Relaxed structures from a DFT study of interstitial O in amorphous Ga-Zn oxide (Ga:Zn = 1:2)

They can include metastable forms and reference structures, such as a clean host or a free molecule. Learned potentials proposed many of the starting structures, and made any amorphous part.

A periodic cell (Ga24O85Zn48), relaxed in r2SCAN:
157
Lattice="12.5407 0 0 0 12.5407 0 0 0 12.5407" pbc="T T T"
Zn 11.227 7.203 0.007
Zn 2.134 11.074 0.049
O 6.976 11.553 0.016
O 11.829 0.641 0.08
Ga 7.277 7.758 0.214
O 6.823 3.117 0.427
O 0.37 10.333 0.398
O 8.892 1.258 0.59
Zn 0.984 3.927 0.562
Ga 5.596 10.5 0.584
O 9.596 6.448 0.855
O 4.545 1.426 1.016
Ga 10.17 4.694 0.964
O 1.912 5.614 1.046
Ga 11.686 11.568 1.021
O 10.002 10.899 1.054
Zn 2.666 1.061 1.197
Zn 7.082 4.843 1.248
Zn 8.387 11.929 1.269
Ga 3.195 6.932 1.366
O 11.886 4.492 1.596
Zn 12.102 1.705 1.734
O 12.184 7.376 1.681
Zn 0.691 8.944 1.694
O 1.416 2.447 1.881
O 7.373 7.904 2.059
O 2.553 8.442 2.105
Ga 8.901 2.068 2.232
O 8.896 3.943 2.161
O 2.451 11.901 2.168
O 4.741 6.687 2.341
O 5.311 10.035 2.335
Zn 5.421 2.087 2.591
Ga 0.224 5.882 2.578
O 12.243 12.325 2.646
Zn 9.244 7.339 2.659
O 4.135 3.614 2.756
O 10.558 1.735 2.949
Ga 5.727 8.282 2.864
O 7.3 1.732 3.087
O 6.64 4.894 3.125
Zn 4.092 11.315 3.108
Ga 2.34 3.373 3.22
O 7.993 11.444 3.207
Ga 4.871 5.159 3.453
O 10.025 8.862 3.518
O 0.578 9.763 3.48
O 1.511 4.948 3.59
Ga 1.231 11.505 3.559
O 5.107 0.32 3.836
Ga 8.233 4.546 3.949
Ga 6.966 0.167 4.04
Zn 2.371 8.923 3.978
O 9.279 5.989 4.077
Ga 11.205 0.454 4.189
Ga 9.069 10.241 4.205
O 12.285 6.672 4.317
Zn 11.773 8.589 4.274
O 2.865 10.765 4.542
O 5.301 8.361 4.636
O 2.52 2.429 4.799
O 10.318 11.463 4.904
O 0.409 12.412 5.049
O 4.11 5.447 5.053
Zn 4.139 1.204 5.273
Zn 1.386 5.946 5.264
Zn 10.73 6.021 5.334
O 8.209 3.466 5.43
O 2.205 7.76 5.518
O 10.666 1.387 5.724
Zn 4.172 7.242 5.722
O 8.157 9.667 5.689
O 7.354 0.601 5.789
O 5.147 2.768 5.775
Zn 1.308 1.344 5.909
Zn 3.503 3.84 5.949
Zn 6.274 9.351 5.982
O 11.487 4.405 6.121
Ga 6.872 2.417 6.218
Zn 10.051 3.098 6.226
O 12.261 9.18 6.155
Zn 11.935 11.07 6.184
Zn 9.367 0.13 6.282
Zn 3.408 11.092 6.366
O 3.006 0.478 6.694
O 1.895 4.792 6.842
O 5.357 10.868 6.863
O 10.037 6.859 6.977
Zn 8.623 8.237 7.008
Ga 1.401 8.633 6.965
O 0.578 2.199 7.437
Ga 0.227 3.976 7.365
O 6.757 8.03 7.433
O 3.905 7.171 7.613
Zn 11.27 8.25 7.617
O 2.289 10.082 7.585
Zn 6.91 11.86 7.561
O 11.447 11.644 7.928
O 8.721 12.138 7.941
O 6.787 2.103 8.05
O 9.514 3.399 8.099
Zn 10.04 5.294 8.27
Zn 3.194 5.517 8.252
O 0.475 7.71 8.263
Zn 12.091 0.849 8.413
Ga 2.81 0.887 8.511
Ga 5.434 7.502 8.52
O 9.762 9.207 8.491
O 5.085 4.793 8.773
Zn 4.893 10.575 8.773
Ga 9.925 11.057 8.812
O 11.934 4.68 8.927
O 3.429 2.528 8.997
Ga 8.272 2.536 9.065
O 1.252 0.212 9.281
Zn 5.375 2.815 9.308
Zn 1.938 10.903 9.328
O 3.733 11.979 9.311
Zn 0.452 6.22 9.448
O 5.664 5.901 9.604
O 6.646 11.19 9.555
O 9.175 6.225 9.715
O 5.069 8.867 9.712
O 2.232 5.394 9.884
O 11.466 1.626 10.07
Zn 9.629 7.995 10.07
Zn 2.583 3.532 10.444
O 7.412 3.607 10.357
O 8.527 1.338 10.507
Zn 11.528 3.495 10.495
Zn 7.682 5.471 10.491
Zn 6.788 9.608 10.614
O 9.882 11.382 10.6
Zn 7.051 0.044 10.826
O 5.492 1.368 10.836
O 2.002 9.673 10.812
Zn 4.04 0.053 11.145
Zn 0.651 1.136 11.095
Zn 0.32 8.906 11.109
Zn 10.296 0.61 11.258
O 0.216 6.868 11.287
O 10.98 8.707 11.303
Zn 3.835 8.945 11.28
O 0.861 3.206 11.362
O 8.277 8.658 11.447
Zn 4.899 5.701 11.515
O 4.188 3.922 11.623
Zn 1.94 6.17 11.653
O 2.263 0.428 11.942
Ga 8.31 2.673 11.868
O 9.943 3.707 11.94
Zn 9.703 10.02 11.935
O 3.636 7.112 12.073
O 6.785 6.022 12.246
O 4.067 10.857 12.17
Ga 5.206 2.539 12.262
O 5.823 8.842 12.322

A periodic cell (Ga24O85Zn48), relaxed in HSE06:
157
Lattice="12.5407 0 0 0 12.5407 0 0 0 12.5407" pbc="T T T"
Zn 11.236 7.206 0.025
Zn 2.124 11.079 0.021
O 6.968 11.552 0.022
O 11.832 0.621 0.08
Ga 7.263 7.772 0.21
O 6.833 3.122 0.424
O 0.371 10.324 0.407
O 8.886 1.26 0.604
Zn 0.99 3.928 0.581
Ga 5.588 10.503 0.584
O 9.613 6.438 0.875
O 4.547 1.448 1.014
Ga 10.172 4.687 0.982
O 1.95 5.595 1.021
O 9.998 10.902 1.039
Ga 11.683 11.555 1.022
Zn 2.673 1.058 1.197
Zn 7.09 4.845 1.242
Zn 8.382 11.926 1.274
Ga 3.198 6.926 1.361
O 11.887 4.499 1.607
Zn 12.11 1.675 1.738
O 12.222 7.368 1.679
Zn 0.716 8.943 1.704
O 1.417 2.444 1.891
O 7.358 7.912 2.05
O 2.567 8.427 2.116
Ga 8.906 2.069 2.24
O 8.903 3.938 2.179
O 2.447 11.912 2.18
O 4.741 6.687 2.337
O 5.3 10.036 2.329
Zn 5.424 2.086 2.591
Ga 0.201 5.878 2.599
O 12.232 12.307 2.646
Zn 9.217 7.339 2.671
O 4.133 3.615 2.771
O 10.562 1.722 2.946
Ga 5.715 8.287 2.86
O 7.306 1.731 3.09
O 6.637 4.892 3.117
Zn 4.089 11.326 3.114
Ga 2.338 3.38 3.22
O 7.989 11.45 3.221
Ga 4.872 5.161 3.444
O 10.018 8.866 3.513
O 0.585 9.763 3.484
O 1.514 4.958 3.579
Ga 1.229 11.504 3.556
O 5.112 0.327 3.842
Ga 6.966 0.177 4.046
Ga 8.218 4.543 3.954
Zn 2.376 8.931 3.983
O 9.253 5.987 4.086
Ga 11.2 0.447 4.189
Ga 9.065 10.239 4.205
O 12.265 6.665 4.322
Zn 11.77 8.591 4.263
O 2.863 10.771 4.543
O 5.296 8.358 4.628
O 2.518 2.437 4.795
O 10.316 11.458 4.899
O 4.121 5.444 5.043
O 0.404 12.418 5.036
Zn 4.139 1.217 5.277
Zn 1.379 5.947 5.261
Zn 10.711 6.004 5.335
O 8.198 3.469 5.432
O 2.201 7.758 5.516
O 10.646 1.38 5.713
Zn 4.168 7.233 5.717
O 8.157 9.651 5.679
O 7.346 0.609 5.792
O 5.148 2.766 5.799
Zn 1.311 1.345 5.902
Zn 3.503 3.844 5.931
Zn 6.277 9.336 5.979
O 11.483 4.398 6.122
O 12.26 9.184 6.147
Ga 6.872 2.423 6.23
Zn 10.049 3.09 6.229
Zn 11.933 11.075 6.179
Zn 9.354 0.119 6.27
Zn 3.405 11.091 6.369
O 3.006 0.48 6.694
O 1.89 4.792 6.84
O 5.358 10.855 6.864
O 10.033 6.853 6.975
Zn 8.619 8.229 7.01
Ga 1.393 8.632 6.956
O 0.567 2.202 7.422
Ga 0.225 3.977 7.361
O 6.755 8.018 7.431
O 3.912 7.174 7.609
Zn 11.271 8.241 7.597
O 2.277 10.077 7.576
Zn 6.91 11.85 7.566
O 11.452 11.646 7.924
O 8.725 12.101 7.924
O 6.796 2.119 8.059
O 9.507 3.399 8.1
O 0.474 7.695 8.241
Zn 10.037 5.293 8.276
Zn 3.182 5.533 8.251
Zn 12.099 0.851 8.419
Ga 2.811 0.885 8.509
Ga 5.434 7.5 8.517
O 9.775 9.198 8.489
O 5.084 4.813 8.781
Zn 4.897 10.576 8.772
Ga 9.937 11.046 8.8
O 11.941 4.68 8.924
O 3.426 2.516 9.006
Ga 8.273 2.549 9.078
O 1.258 0.22 9.283
Zn 5.369 2.815 9.302
Zn 1.935 10.906 9.312
O 3.728 11.976 9.303
Zn 0.454 6.224 9.453
O 5.656 5.895 9.587
O 6.639 11.2 9.559
O 9.176 6.229 9.715
O 5.071 8.863 9.706
O 2.233 5.396 9.885
O 11.472 1.63 10.075
Zn 9.621 7.999 10.075
Zn 2.595 3.54 10.449
O 7.431 3.611 10.372
O 8.53 1.345 10.514
Zn 11.552 3.494 10.498
Zn 7.686 5.473 10.496
Zn 6.776 9.616 10.616
O 9.896 11.376 10.582
Zn 7.05 0.051 10.833
O 5.492 1.37 10.841
O 1.991 9.691 10.809
Zn 4.038 0.054 11.137
Zn 0.654 1.142 11.101
Zn 0.314 8.909 11.123
Zn 10.304 0.602 11.244
O 0.229 6.884 11.286
O 10.972 8.696 11.316
Zn 3.831 8.954 11.272
O 0.871 3.21 11.373
O 8.265 8.663 11.445
Zn 4.904 5.711 11.509
O 4.21 3.925 11.614
Zn 1.949 6.179 11.649
O 2.267 0.43 11.943
Ga 8.325 2.672 11.879
Zn 9.702 10.022 11.922
O 9.949 3.706 11.961
O 3.643 7.124 12.073
O 6.789 6.036 12.246
O 4.067 10.858 12.167
Ga 5.22 2.545 12.259
O 5.82 8.855 12.318

A periodic cell (Ga24O85Zn48, charge -1, net moment 1 μB), relaxed in r2SCAN:
157
Lattice="12.5407 0 0 0 12.5407 0 0 0 12.5407" pbc="T T T"
Zn 11.246 7.212 0.01
Zn 2.132 11.091 0.048
O 6.971 11.568 0.032
O 11.85 0.655 0.112
Ga 7.27 7.75 0.208
O 6.854 3.119 0.38
O 0.385 10.345 0.421
O 8.924 1.251 0.519
Zn 1.001 3.934 0.623
Ga 5.601 10.496 0.584
Ga 10.167 4.702 0.946
O 9.63 6.462 0.867
O 10.024 10.897 1.047
Ga 11.703 11.575 1.033
O 4.558 1.491 1.051
O 1.925 5.621 1.057
Zn 2.688 1.088 1.221
Zn 7.076 4.835 1.244
Zn 8.409 11.922 1.248
Ga 3.216 6.931 1.387
O 11.876 4.501 1.611
O 12.214 7.391 1.679
Zn 0.723 8.957 1.707
Zn 12.128 1.713 1.765
O 1.432 2.458 1.959
O 8.913 3.926 2.142
O 7.382 7.936 2.063
O 2.57 8.435 2.146
Ga 8.91 2.049 2.172
O 2.455 11.919 2.18
O 5.316 10.022 2.332
O 4.755 6.698 2.382
Ga 0.211 5.899 2.594
Zn 5.408 2.126 2.679
O 4.114 3.66 2.742
Zn 9.239 7.341 2.651
O 12.257 12.323 2.666
O 10.55 1.714 2.94
Ga 5.744 8.287 2.896
O 7.315 1.674 3.017
O 6.648 4.843 3.121
Zn 4.087 11.286 3.092
O 8.013 11.397 3.165
Ga 2.357 3.414 3.299
Ga 4.891 5.162 3.475
O 10.043 8.855 3.502
O 0.593 9.768 3.505
O 1.5 4.982 3.609
Ga 1.249 11.51 3.577
O 5.115 0.262 3.815
Ga 8.262 4.525 3.915
Ga 6.973 0.116 3.978
Zn 2.382 8.917 4.015
O 9.26 5.996 4.075
Ga 11.216 0.443 4.187
Ga 9.081 10.223 4.191
O 12.252 6.681 4.327
Zn 11.777 8.598 4.283
O 2.875 10.772 4.554
O 5.301 8.383 4.668
O 2.587 2.503 4.895
O 10.354 11.431 4.888
O 4.162 5.434 5.091
O 0.446 12.432 5.068
Zn 4.148 1.169 5.257
Zn 1.339 5.952 5.3
O 5.352 2.673 5.36
O 8.275 3.426 5.375
Zn 10.695 6.039 5.353
O 2.215 7.763 5.556
O 7.448 0.522 5.711
O 10.701 1.35 5.735
O 8.164 9.664 5.672
Zn 4.193 7.236 5.771
Zn 1.319 1.4 5.922
Zn 6.27 9.411 6.013
Ga 6.959 2.325 6.096
Zn 3.816 3.792 6.056
O 11.423 4.414 6.139
Zn 10.066 3.057 6.207
O 12.25 9.17 6.175
Zn 11.978 11.074 6.196
Zn 9.408 0.055 6.274
Zn 3.412 11.107 6.375
O 3.022 0.513 6.715
O 5.367 10.97 6.848
O 1.715 4.941 6.9
O 10.015 6.88 7.003
Zn 8.595 8.262 7.035
Ga 1.387 8.627 6.992
Ga 0.184 4.001 7.374
O 0.561 2.214 7.463
O 6.732 8.133 7.479
O 2.254 10.111 7.566
Zn 6.897 12.007 7.598
O 3.947 7.135 7.657
Zn 11.249 8.269 7.654
O 6.771 1.975 7.941
O 4.381 3.97 7.925
O 11.422 11.65 7.92
O 8.735 12.185 7.961
O 9.473 3.383 8.06
Zn 3.155 5.499 8.221
Zn 10.023 5.277 8.282
Zn 12.052 0.859 8.429
O 0.459 7.801 8.366
Ga 2.733 0.84 8.53
O 9.738 9.223 8.525
Ga 5.459 7.508 8.616
Zn 4.916 10.633 8.747
Ga 9.908 11.076 8.838
Ga 8.229 2.499 8.995
O 11.9 4.678 8.956
O 1.191 0.164 9.3
O 3.359 2.384 9.253
Zn 5.364 2.741 9.258
Zn 1.929 10.864 9.338
O 3.697 11.969 9.326
Zn 0.461 6.205 9.432
O 6.663 11.227 9.557
O 5.811 6.142 9.744
O 5.012 8.971 9.698
O 9.232 6.164 9.784
O 2.245 5.405 9.9
O 11.455 1.635 10.101
Zn 9.607 7.96 10.084
O 7.317 3.603 10.226
Zn 7.553 5.536 10.322
O 8.51 1.361 10.471
Zn 11.509 3.511 10.523
Zn 2.557 3.579 10.547
Zn 6.765 9.6 10.585
O 9.891 11.416 10.623
O 5.499 1.365 10.849
O 1.994 9.671 10.836
Zn 7.058 0.05 10.858
Zn 0.321 8.865 11.048
Zn 4.032 0.074 11.148
Zn 0.639 1.143 11.116
Zn 10.272 0.647 11.318
O 0.214 6.846 11.285
O 10.986 8.704 11.289
Zn 3.841 8.957 11.286
O 0.831 3.216 11.421
Zn 4.938 5.777 11.418
O 8.272 8.677 11.443
O 4.228 3.965 11.594
Zn 1.953 6.199 11.667
Ga 8.286 2.722 11.786
O 9.925 3.719 11.92
Zn 9.714 10.018 11.923
O 2.264 0.456 11.964
O 3.632 7.14 12.102
O 4.065 10.882 12.19
Ga 5.209 2.567 12.262
O 6.82 6.013 12.311
O 5.825 8.851 12.308

A periodic cell (Ga24O85Zn48, charge -1, net moment 1 μB), relaxed in HSE06:
157
Lattice="12.5407 0 0 0 12.5407 0 0 0 12.5407" pbc="T T T"
Zn 11.252 7.214 0.036
Zn 2.127 11.1 0.03
O 6.967 11.575 0.03
O 11.851 0.63 0.109
Ga 7.255 7.767 0.21
O 6.859 3.106 0.401
O 0.387 10.333 0.43
O 8.925 1.255 0.547
Zn 1.006 3.938 0.638
Ga 5.597 10.508 0.577
O 9.653 6.449 0.902
O 4.558 1.505 1.01
Ga 10.18 4.695 0.983
O 1.974 5.597 1.019
O 10.011 10.903 1.041
Ga 11.694 11.557 1.033
Zn 2.694 1.09 1.211
Zn 7.08 4.83 1.241
Zn 8.396 11.928 1.261
Ga 3.224 6.922 1.37
O 11.887 4.506 1.639
O 12.255 7.382 1.684
Zn 0.753 8.951 1.718
Zn 12.137 1.68 1.763
O 1.432 2.454 1.962
O 7.368 7.954 2.059
O 2.591 8.421 2.146
Ga 8.92 2.053 2.193
O 8.921 3.922 2.171
O 2.451 11.932 2.186
O 5.304 10.029 2.32
O 4.757 6.692 2.367
Zn 5.424 2.115 2.627
Ga 0.187 5.895 2.624
Zn 9.209 7.343 2.671
O 12.244 12.301 2.663
O 4.118 3.644 2.753
O 10.562 1.705 2.941
Ga 5.724 8.291 2.876
O 7.323 1.682 3.031
O 6.644 4.847 3.118
Zn 4.087 11.303 3.093
O 8.003 11.416 3.19
Ga 2.356 3.417 3.291
Ga 4.888 5.158 3.458
O 10.026 8.86 3.514
O 0.603 9.764 3.505
O 1.514 4.997 3.59
Ga 1.244 11.508 3.569
O 5.118 0.28 3.81
Ga 8.241 4.524 3.928
Ga 6.969 0.141 4.002
Zn 2.395 8.921 4.01
O 9.23 5.996 4.091
Ga 11.21 0.438 4.188
Ga 9.07 10.231 4.199
O 12.233 6.673 4.336
Zn 11.772 8.601 4.27
O 2.872 10.777 4.545
O 5.284 8.373 4.644
O 2.572 2.508 4.883
O 10.344 11.435 4.888
O 0.436 12.437 5.05
O 4.161 5.434 5.068
Zn 4.138 1.188 5.245
Zn 1.339 5.953 5.289
O 5.332 2.676 5.428
O 8.259 3.429 5.385
Zn 10.675 6.019 5.355
O 2.21 7.763 5.548
O 7.421 0.538 5.74
O 10.678 1.351 5.723
O 8.155 9.671 5.677
Zn 4.187 7.222 5.758
Zn 1.313 1.402 5.91
Zn 3.788 3.81 6.042
Zn 6.266 9.36 5.993
Ga 6.948 2.344 6.133
O 11.425 4.404 6.134
Zn 10.057 3.059 6.215
O 12.248 9.18 6.162
Zn 11.965 11.081 6.188
Zn 9.393 0.067 6.272
Zn 3.399 11.102 6.37
O 3.012 0.505 6.702
O 5.354 10.913 6.844
O 1.713 4.922 6.878
O 10.01 6.874 6.998
Zn 8.597 8.259 7.039
Ga 1.377 8.629 6.973
O 0.545 2.213 7.445
Ga 0.178 3.999 7.373
O 6.738 8.11 7.469
O 3.969 7.131 7.644
Zn 11.254 8.252 7.626
O 2.248 10.099 7.561
Zn 6.926 11.855 7.564
O 4.374 4.015 7.931
O 11.426 11.658 7.913
O 8.733 12.118 7.938
O 6.786 2.079 7.979
O 9.479 3.392 8.068
Zn 3.095 5.544 8.209
Zn 10.027 5.281 8.295
O 0.46 7.76 8.313
Zn 12.052 0.866 8.436
Ga 2.711 0.833 8.514
O 9.763 9.211 8.523
Ga 5.469 7.498 8.61
Zn 4.896 10.625 8.752
Ga 9.931 11.059 8.828
Ga 8.236 2.557 9.043
O 11.913 4.677 8.957
O 3.323 2.392 9.191
Zn 5.299 2.645 9.201
O 1.185 0.161 9.299
Zn 1.919 10.864 9.324
O 3.687 11.975 9.313
Zn 0.444 6.217 9.454
O 6.648 11.216 9.554
O 5.853 6.159 9.749
O 5.007 8.958 9.689
O 9.267 6.184 9.797
O 2.231 5.407 9.899
O 11.461 1.642 10.105
Zn 9.621 7.98 10.1
O 7.43 3.643 10.321
Zn 7.589 5.568 10.358
O 8.514 1.364 10.483
Zn 11.534 3.513 10.54
Zn 2.57 3.579 10.532
Zn 6.746 9.591 10.582
O 9.904 11.406 10.607
Zn 7.066 0.051 10.84
O 5.496 1.37 10.824
O 1.984 9.693 10.836
Zn 4.025 0.075 11.136
Zn 0.638 1.149 11.121
Zn 0.313 8.895 11.112
Zn 10.279 0.638 11.299
O 0.229 6.879 11.295
O 10.976 8.708 11.33
Zn 3.833 8.964 11.276
O 0.848 3.219 11.432
Zn 4.951 5.781 11.4
O 8.257 8.681 11.443
O 4.248 3.966 11.567
Zn 1.964 6.205 11.658
Ga 8.321 2.723 11.82
Zn 9.693 10.027 11.92
O 2.263 0.455 11.959
O 9.969 3.703 11.97
O 3.643 7.151 12.09
Ga 5.232 2.579 12.232
O 4.067 10.888 12.183
O 6.824 6.03 12.329
O 5.821 8.867 12.308

A periodic cell (Ga24O85Zn48, charge -2), relaxed in r2SCAN:
157
Lattice="12.5407 0 0 0 12.5407 0 0 0 12.5407" pbc="T T T"
O 7.007 11.595 0.046
O 11.915 0.62 0.132
Zn 11.306 7.305 0.051
Zn 2.14 11.115 0.097
Ga 7.333 7.702 0.326
O 6.798 3.05 0.422
Zn 1.012 3.959 0.512
O 0.412 10.296 0.487
O 9.028 1.319 0.582
Ga 5.644 10.516 0.604
Ga 10.224 4.754 0.826
O 9.698 6.535 0.849
O 4.52 1.485 0.876
O 2.126 5.524 0.866
O 9.987 10.947 1.083
Ga 11.697 11.534 1.053
Zn 2.674 1.095 1.177
Ga 3.261 6.92 1.298
Zn 8.404 12.048 1.299
Zn 7.181 4.747 1.381
O 11.922 4.54 1.526
O 12.384 7.381 1.642
Zn 12.113 1.656 1.801
O 1.387 2.449 1.845
Zn 0.888 8.948 1.81
O 8.939 3.978 1.864
Ga 8.969 2.2 2.245
O 7.386 7.945 2.169
O 2.705 8.38 2.217
O 2.409 11.937 2.161
O 4.823 6.648 2.261
Zn 5.5 2.135 2.408
O 5.32 10.093 2.357
Ga 0.134 5.879 2.62
O 4.092 3.563 2.672
Zn 9.237 7.275 2.686
O 12.192 12.269 2.704
Ga 5.681 8.305 2.844
O 7.34 1.693 2.931
O 10.584 1.764 3.023
Zn 4.077 11.384 3.086
Ga 2.315 3.368 3.178
O 6.577 4.686 3.221
O 7.957 11.452 3.185
Ga 4.81 5.112 3.35
O 10.038 8.862 3.417
O 1.501 4.966 3.497
O 0.667 9.702 3.575
Ga 1.211 11.463 3.598
O 5.099 0.406 3.759
Ga 6.958 0.225 3.987
O 9.269 5.897 4.036
Zn 2.734 8.868 4.146
Ga 9.016 10.19 4.113
Zn 11.763 8.592 4.216
Ga 11.117 0.42 4.254
O 12.25 6.664 4.306
O 2.862 10.836 4.517
Ga 7.747 5.078 4.609
O 5.01 8.435 4.557
O 2.477 2.432 4.761
O 3.916 5.437 4.904
O 10.201 11.418 4.917
Zn 1.607 6.049 5.118
O 0.331 12.397 5.081
Zn 4.127 1.18 5.25
Zn 10.737 5.922 5.278
O 7.98 9.406 5.427
O 8.127 3.53 5.553
O 7.345 0.707 5.695
O 6.88 6.296 5.661
Zn 5.016 6.819 5.73
O 2.128 7.815 5.66
O 10.53 1.294 5.82
Zn 6.093 9.549 5.799
Zn 1.272 1.337 5.867
O 5.059 2.748 5.908
Zn 3.444 3.828 5.939
O 11.446 4.31 6.05
O 11.961 9.189 6.126
Ga 6.824 2.422 6.239
Zn 9.962 3.061 6.203
Zn 11.804 11.101 6.229
Zn 9.122 0.076 6.299
Zn 8.16 7.58 6.328
Zn 3.237 11.034 6.404
O 2.945 0.488 6.654
O 5.104 10.806 6.748
O 1.855 4.836 6.761
O 9.858 6.75 6.886
Ga 1.096 8.685 6.898
Ga 0.207 4.008 7.29
O 0.6 2.237 7.405
O 4.337 6.912 7.522
Zn 10.936 8.232 7.539
O 1.915 10.181 7.522
O 6.869 8.462 7.648
O 8.741 11.729 7.877
Zn 2.872 5.936 8.041
Zn 7.814 10.086 8.038
O 11.596 11.675 8.028
O 6.83 2.275 8.087
O 9.583 3.395 8.134
O 0.216 7.674 8.166
Zn 10.033 5.292 8.279
Zn 12.122 0.937 8.43
Ga 2.783 0.916 8.454
Zn 5.139 10.831 8.649
Ga 5.555 7.627 8.669
O 9.735 9.296 8.665
O 3.44 2.576 8.893
O 11.967 4.692 8.87
Ga 10.124 11.139 8.951
Ga 8.284 2.686 9.14
Zn 5.296 2.31 9.159
O 1.281 0.294 9.308
Zn 1.919 10.958 9.283
O 3.773 12.045 9.26
Zn 0.309 6.299 9.475
O 4.896 9.063 9.649
O 2.222 5.514 9.739
O 6.834 10.959 9.659
O 9.457 6.193 9.868
O 6.086 6.424 9.905
O 11.491 1.632 10.116
Zn 9.682 8.014 10.154
Zn 2.641 3.666 10.337
Zn 11.547 3.526 10.437
O 8.522 1.392 10.506
O 7.551 3.754 10.456
Zn 7.763 5.656 10.509
Zn 6.641 9.401 10.728
O 9.902 11.492 10.711
O 5.546 1.259 10.795
O 1.966 9.799 10.811
Zn 7.224 12.484 10.782
Zn 4.044 0.008 11.148
Zn 0.689 1.19 11.111
Zn 0.311 9.03 11.19
Zn 3.764 9.021 11.233
O 0.951 3.261 11.282
O 0.277 6.975 11.281
Zn 10.31 0.726 11.401
O 4.327 3.988 11.372
Zn 5.067 5.809 11.428
O 10.99 8.817 11.39
O 8.286 8.62 11.525
Zn 2.013 6.23 11.561
O 10.079 3.712 11.835
O 2.28 0.424 11.932
Ga 8.361 2.746 11.903
O 3.677 7.198 12.008
Zn 9.607 10.061 11.979
Ga 5.239 2.577 12.116
O 4.091 10.849 12.203
O 6.881 5.966 12.451
O 5.856 8.804 12.451

A periodic cell (Ga24O85Zn48, charge -2), relaxed in HSE06:
157
Lattice="12.5407 0 0 0 12.5407 0 0 0 12.5407" pbc="T T T"
O 11.918 0.612 0.137
Zn 11.315 7.298 0.058
Zn 2.132 11.119 0.082
O 6.997 11.588 0.051
Ga 7.316 7.711 0.319
O 6.809 3.055 0.413
Zn 1.023 3.962 0.526
O 0.411 10.297 0.492
O 9.022 1.314 0.581
Ga 5.635 10.514 0.605
Ga 10.226 4.743 0.836
O 2.159 5.51 0.842
O 4.518 1.507 0.88
O 9.717 6.52 0.862
O 9.989 10.949 1.075
Ga 11.696 11.532 1.054
Zn 2.675 1.092 1.181
Ga 3.258 6.921 1.292
Zn 8.399 12.035 1.301
Zn 7.191 4.744 1.378
O 11.924 4.539 1.531
O 12.409 7.366 1.635
Zn 12.117 1.643 1.807
Zn 0.885 8.946 1.812
O 1.389 2.45 1.855
O 8.943 3.968 1.868
Ga 8.966 2.193 2.238
O 7.373 7.948 2.157
O 2.701 8.373 2.213
O 2.405 11.943 2.172
O 4.813 6.654 2.26
Zn 5.491 2.128 2.42
O 5.307 10.088 2.352
Ga 0.118 5.874 2.629
O 4.089 3.567 2.687
Zn 9.223 7.279 2.686
O 12.185 12.262 2.703
Ga 5.675 8.305 2.842
O 7.339 1.687 2.925
O 10.577 1.75 3.016
Zn 4.071 11.384 3.095
Ga 2.313 3.376 3.181
O 6.573 4.704 3.218
O 7.952 11.451 3.199
Ga 4.808 5.119 3.342
O 10.026 8.863 3.427
O 1.501 4.975 3.487
O 0.66 9.705 3.571
Ga 1.205 11.463 3.595
O 5.101 0.404 3.767
Ga 6.958 0.23 3.989
O 9.251 5.899 4.037
Zn 2.698 8.868 4.137
Ga 9.012 10.191 4.127
Zn 11.756 8.597 4.222
Ga 11.111 0.419 4.251
O 12.231 6.659 4.303
O 2.851 10.828 4.516
Ga 7.738 5.074 4.612
O 5.037 8.422 4.559
O 2.475 2.439 4.759
O 3.924 5.436 4.898
O 10.201 11.42 4.914
Zn 1.581 6.045 5.122
O 0.329 12.404 5.068
Zn 4.131 1.19 5.258
Zn 10.719 5.913 5.277
O 7.99 9.416 5.45
O 8.117 3.527 5.55
O 7.34 0.716 5.692
O 6.884 6.278 5.681
Zn 5.022 6.808 5.735
O 2.107 7.814 5.652
O 10.518 1.292 5.807
Zn 6.094 9.54 5.803
Zn 1.275 1.337 5.866
O 5.062 2.749 5.918
Zn 3.445 3.833 5.919
O 11.441 4.31 6.053
O 11.966 9.199 6.128
Ga 6.823 2.425 6.249
Zn 9.959 3.058 6.201
Zn 11.8 11.113 6.228
Zn 9.112 0.074 6.291
Zn 8.153 7.574 6.337
Zn 3.242 11.033 6.401
O 2.944 0.489 6.654
O 5.108 10.805 6.747
O 1.844 4.838 6.758
O 9.862 6.755 6.885
Ga 1.094 8.69 6.898
Ga 0.199 4.007 7.289
O 0.588 2.24 7.393
O 4.336 6.912 7.525
Zn 10.942 8.233 7.533
O 1.928 10.17 7.522
O 6.866 8.463 7.654
O 8.761 11.725 7.874
Zn 2.867 5.936 8.03
Zn 7.833 10.082 8.038
O 11.606 11.677 8.03
O 6.829 2.285 8.092
O 9.573 3.396 8.129
O 0.223 7.675 8.162
Zn 10.03 5.291 8.281
Zn 12.135 0.938 8.442
Ga 2.794 0.913 8.453
Zn 5.145 10.83 8.646
Ga 5.553 7.626 8.666
O 9.748 9.297 8.668
O 3.445 2.566 8.896
O 11.97 4.691 8.87
Ga 10.135 11.138 8.946
Ga 8.286 2.684 9.14
Zn 5.303 2.33 9.18
O 1.296 0.302 9.311
Zn 1.924 10.962 9.275
O 3.778 12.046 9.257
Zn 0.318 6.297 9.47
O 4.902 9.061 9.646
O 2.229 5.516 9.734
O 6.841 10.961 9.652
O 9.444 6.201 9.857
O 6.081 6.422 9.895
O 11.497 1.633 10.122
Zn 9.671 8.018 10.161
Zn 2.649 3.668 10.334
Zn 11.561 3.524 10.446
O 8.522 1.393 10.505
O 7.562 3.75 10.455
Zn 7.756 5.652 10.501
Zn 6.64 9.411 10.725
O 9.924 11.488 10.703
O 5.544 1.261 10.805
O 1.959 9.81 10.81
Zn 7.215 12.487 10.786
Zn 4.04 0.008 11.146
Zn 0.692 1.197 11.117
Zn 0.311 9.022 11.192
Zn 3.761 9.03 11.223
O 0.96 3.266 11.291
O 0.287 6.979 11.274
Zn 10.314 0.721 11.397
O 4.347 3.981 11.357
Zn 5.069 5.813 11.424
O 10.989 8.803 11.397
O 8.279 8.625 11.53
Zn 2.022 6.237 11.552
O 10.081 3.71 11.843
O 2.283 0.427 11.937
Ga 8.37 2.744 11.9
O 3.679 7.208 12.008
Zn 9.619 10.061 11.971
Ga 5.248 2.58 12.121
O 4.089 10.852 12.204
O 5.852 8.814 12.444
O 6.883 5.975 12.453
